Relaxed structures from a DFT study of CHC(O)CHCCHC adsorbed on Ru(0001)

They can include metastable forms and reference structures, such as a clean host or a free molecule. Learned potentials proposed many of the starting structures, and made any amorphous part.

A slab (C6H3ORu64), relaxed in rev-vdW-DF2 with the first 32 atoms held:
74
Lattice="10.8425 0 0 -5.4212 9.3898 0 0 0 22.5" pbc="T T F"
Ru 0 1.565 6
Ru 2.711 1.565 6
Ru 5.421 1.565 6
Ru 8.132 1.565 6
Ru -1.355 3.912 6
Ru 1.355 3.912 6
Ru 4.066 3.912 6
Ru 6.777 3.912 6
Ru -2.711 6.26 6
Ru 0 6.26 6
Ru 2.711 6.26 6
Ru 5.421 6.26 6
Ru -4.066 8.607 6
Ru -1.355 8.607 6
Ru 1.355 8.607 6
Ru 4.066 8.607 6
Ru 1.355 0.783 8.138
Ru 4.066 0.783 8.138
Ru 6.777 0.783 8.138
Ru 9.487 0.783 8.138
Ru 0 3.13 8.138
Ru 2.711 3.13 8.138
Ru 5.421 3.13 8.138
Ru 8.132 3.13 8.138
Ru -1.355 5.477 8.138
Ru 1.355 5.477 8.138
Ru 4.066 5.477 8.138
Ru 6.777 5.477 8.138
Ru -2.711 7.825 8.138
Ru 0 7.825 8.138
Ru 2.711 7.825 8.138
Ru 5.421 7.825 8.138
Ru 8.132 1.569 10.237
Ru 2.719 6.252 10.238
Ru 0.022 1.573 10.256
Ru 2.716 1.556 10.271
Ru 5.435 1.574 10.272
Ru -1.357 3.904 10.268
Ru 1.369 3.924 10.285
Ru 4.061 3.907 10.269
Ru 6.792 3.901 10.273
Ru -2.703 6.254 10.281
Ru 0.011 6.252 10.278
Ru 5.414 6.262 10.304
Ru -4.058 8.603 10.261
Ru -1.354 8.601 10.273
Ru 1.347 8.608 10.262
Ru 4.064 8.584 10.279
Ru 1.378 0.788 12.319
Ru 4.078 0.788 12.328
Ru 9.557 0.788 12.337
Ru 2.691 3.063 12.329
Ru 5.398 3.118 12.316
Ru 0.042 3.153 12.322
Ru -1.349 5.436 12.335
Ru 6.829 5.47 12.338
Ru -2.707 7.814 12.326
Ru -0.03 7.849 12.329
Ru 6.679 0.729 12.391
Ru 8.144 3.191 12.434
Ru 1.337 5.462 12.369
Ru 5.448 7.818 12.402
Ru 4.154 5.38 12.451
Ru 2.655 7.921 12.452
C 8.074 1.546 13.59
C 2.758 6.355 13.745
C 3.69 8.787 14.032
C 8.942 0.761 14.439
H 1.974 5.822 14.371
C 4.111 6.45 14.389
C 4.658 7.804 14.501
O 4.718 5.337 14.621
H 9.528 1.205 15.254
H 5.412 8.011 15.27

A slab (C6H3ORu64), relaxed in rev-vdW-DF2 with the first 32 atoms held:
74
Lattice="10.8425 0 0 -5.4212 9.3898 0 0 0 22.5" pbc="T T F"
Ru 0 1.565 6
Ru 2.711 1.565 6
Ru 5.421 1.565 6
Ru 8.132 1.565 6
Ru -1.355 3.912 6
Ru 1.355 3.912 6
Ru 4.066 3.912 6
Ru 6.777 3.912 6
Ru -2.711 6.26 6
Ru 0 6.26 6
Ru 2.711 6.26 6
Ru 5.421 6.26 6
Ru -4.066 8.607 6
Ru -1.355 8.607 6
Ru 1.355 8.607 6
Ru 4.066 8.607 6
Ru 1.355 0.783 8.138
Ru 4.066 0.783 8.138
Ru 6.777 0.783 8.138
Ru 9.487 0.783 8.138
Ru 0 3.13 8.138
Ru 2.711 3.13 8.138
Ru 5.421 3.13 8.138
Ru 8.132 3.13 8.138
Ru -1.355 5.477 8.138
Ru 1.355 5.477 8.138
Ru 4.066 5.477 8.138
Ru 6.777 5.477 8.138
Ru -2.711 7.825 8.138
Ru 0 7.825 8.138
Ru 2.711 7.825 8.138
Ru 5.421 7.825 8.138
Ru 8.127 1.569 10.239
Ru 2.718 6.25 10.23
Ru 0.021 1.575 10.26
Ru 2.716 1.556 10.268
Ru 5.435 1.57 10.271
Ru -1.36 3.904 10.27
Ru 1.363 3.923 10.285
Ru 4.06 3.907 10.261
Ru 6.79 3.9 10.279
Ru -2.703 6.258 10.273
Ru 0.011 6.253 10.283
Ru 5.426 6.27 10.287
Ru -4.057 8.606 10.26
Ru -1.352 8.604 10.275
Ru 1.353 8.602 10.271
Ru 4.072 8.581 10.284
Ru 1.374 0.793 12.321
Ru 4.078 0.79 12.331
Ru 9.551 0.791 12.33
Ru 2.698 3.08 12.326
Ru 0.038 3.153 12.324
Ru 5.38 3.163 12.325
Ru -1.369 5.447 12.337
Ru 6.794 5.459 12.334
Ru -2.709 7.812 12.329
Ru -0.029 7.844 12.336
Ru 6.677 0.729 12.393
Ru 8.134 3.198 12.436
Ru 4.101 5.426 12.362
Ru 1.354 5.474 12.376
Ru 5.439 7.805 12.437
Ru 2.677 7.878 12.464
C 8.068 1.547 13.582
C 2.857 6.285 13.79
C 3.693 8.781 14.021
H 1.981 5.783 14.329
C 8.927 0.757 14.429
C 4.661 7.831 14.538
C 4.003 6.51 14.792
H 9.501 1.192 15.256
H 5.401 8.136 15.29
O 4.276 5.737 15.695

A slab (C6H3ORu64), relaxed in rev-vdW-DF2 with the first 32 atoms held:
74
Lattice="10.8425 0 0 -5.4212 9.3898 0 0 0 22.5" pbc="T T F"
Ru 0 1.565 6
Ru 2.711 1.565 6
Ru 5.421 1.565 6
Ru 8.132 1.565 6
Ru -1.355 3.912 6
Ru 1.355 3.912 6
Ru 4.066 3.912 6
Ru 6.777 3.912 6
Ru -2.711 6.26 6
Ru 0 6.26 6
Ru 2.711 6.26 6
Ru 5.421 6.26 6
Ru -4.066 8.607 6
Ru -1.355 8.607 6
Ru 1.355 8.607 6
Ru 4.066 8.607 6
Ru 1.355 0.783 8.138
Ru 4.066 0.783 8.138
Ru 6.777 0.783 8.138
Ru 9.487 0.783 8.138
Ru 0 3.13 8.138
Ru 2.711 3.13 8.138
Ru 5.421 3.13 8.138
Ru 8.132 3.13 8.138
Ru -1.355 5.477 8.138
Ru 1.355 5.477 8.138
Ru 4.066 5.477 8.138
Ru 6.777 5.477 8.138
Ru -2.711 7.825 8.138
Ru 0 7.825 8.138
Ru 2.711 7.825 8.138
Ru 5.421 7.825 8.138
Ru -1.35 3.906 10.248
Ru 6.809 3.915 10.247
Ru 0.005 1.553 10.261
Ru 2.719 1.565 10.263
Ru 5.429 1.563 10.262
Ru 8.136 1.575 10.264
Ru 1.366 3.906 10.274
Ru 4.071 3.906 10.27
Ru -2.721 6.254 10.275
Ru 0.007 6.263 10.275
Ru 2.713 6.251 10.265
Ru 5.419 6.263 10.274
Ru -4.065 8.609 10.271
Ru -1.354 8.603 10.28
Ru 1.364 8.602 10.271
Ru 4.064 8.59 10.267
Ru 9.48 0.731 12.323
Ru 1.331 0.75 12.328
Ru 4.071 0.761 12.328
Ru 6.815 0.796 12.328
Ru 6.75 5.498 12.319
Ru -2.73 7.825 12.335
Ru -0.003 7.822 12.332
Ru 2.681 7.825 12.331
Ru 5.431 7.858 12.323
Ru 0.012 3.088 12.362
Ru 5.471 3.079 12.373
Ru 8.054 3.087 12.422
Ru 1.301 5.497 12.406
Ru 4.057 5.505 12.353
Ru -1.378 5.625 12.371
Ru 2.729 3.069 12.532
C -1.44 4.031 13.561
C 4.34 2.824 14.027
C 0.946 4.281 14.084
C -0.349 3.756 14.446
C 3.482 3.957 14.4
O 3.895 5.209 14.358
C 2.098 3.557 14.589
H 4.319 1.94 14.691
H 1.924 2.659 15.199
H -0.452 3.05 15.281

A slab (C6H3ORu64), relaxed in rev-vdW-DF2 with the first 32 atoms held:
74
Lattice="10.8425 0 0 -5.4212 9.3898 0 0 0 22.5" pbc="T T F"
Ru 0 1.565 6
Ru 2.711 1.565 6
Ru 5.421 1.565 6
Ru 8.132 1.565 6
Ru -1.355 3.912 6
Ru 1.355 3.912 6
Ru 4.066 3.912 6
Ru 6.777 3.912 6
Ru -2.711 6.26 6
Ru 0 6.26 6
Ru 2.711 6.26 6
Ru 5.421 6.26 6
Ru -4.066 8.607 6
Ru -1.355 8.607 6
Ru 1.355 8.607 6
Ru 4.066 8.607 6
Ru 1.355 0.783 8.138
Ru 4.066 0.783 8.138
Ru 6.777 0.783 8.138
Ru 9.487 0.783 8.138
Ru 0 3.13 8.138
Ru 2.711 3.13 8.138
Ru 5.421 3.13 8.138
Ru 8.132 3.13 8.138
Ru -1.355 5.477 8.138
Ru 1.355 5.477 8.138
Ru 4.066 5.477 8.138
Ru 6.777 5.477 8.138
Ru -2.711 7.825 8.138
Ru 0 7.825 8.138
Ru 2.711 7.825 8.138
Ru 5.421 7.825 8.138
Ru 4.067 3.885 10.228
Ru 2.692 6.268 10.235
Ru 5.444 6.26 10.246
Ru -4.035 8.608 10.248
Ru 0.014 1.579 10.255
Ru 2.711 1.558 10.266
Ru 5.435 1.566 10.283
Ru 8.12 1.569 10.252
Ru -1.367 3.908 10.274
Ru 1.364 3.92 10.273
Ru 6.792 3.919 10.296
Ru -2.72 6.253 10.283
Ru 0.007 6.261 10.283
Ru -1.339 8.608 10.282
Ru 1.381 8.592 10.283
Ru 4.052 8.602 10.269
Ru 4.008 5.464 12.24
Ru 1.382 0.807 12.311
Ru 4.064 0.799 12.338
Ru 9.53 0.815 12.333
Ru 2.699 3.103 12.314
Ru 5.376 3.144 12.319
Ru 0.043 3.158 12.322
Ru -1.388 5.451 12.341
Ru 1.313 5.494 12.342
Ru -2.664 7.84 12.326
Ru 5.444 7.885 12.321
Ru 6.685 0.716 12.405
Ru 8.126 3.213 12.446
Ru 0.022 7.829 12.352
Ru 6.734 5.498 12.475
Ru 2.746 7.794 12.671
C 8.049 1.563 13.598
C 3.573 6.276 14.01
C 3.831 8.876 14.094
C 4.971 6.735 14.31
C 8.974 0.853 14.449
O 5.99 5.908 14.468
C 5.049 8.167 14.481
H 2.984 5.857 14.838
H 5.851 8.623 15.072
H 9.57 1.374 15.21
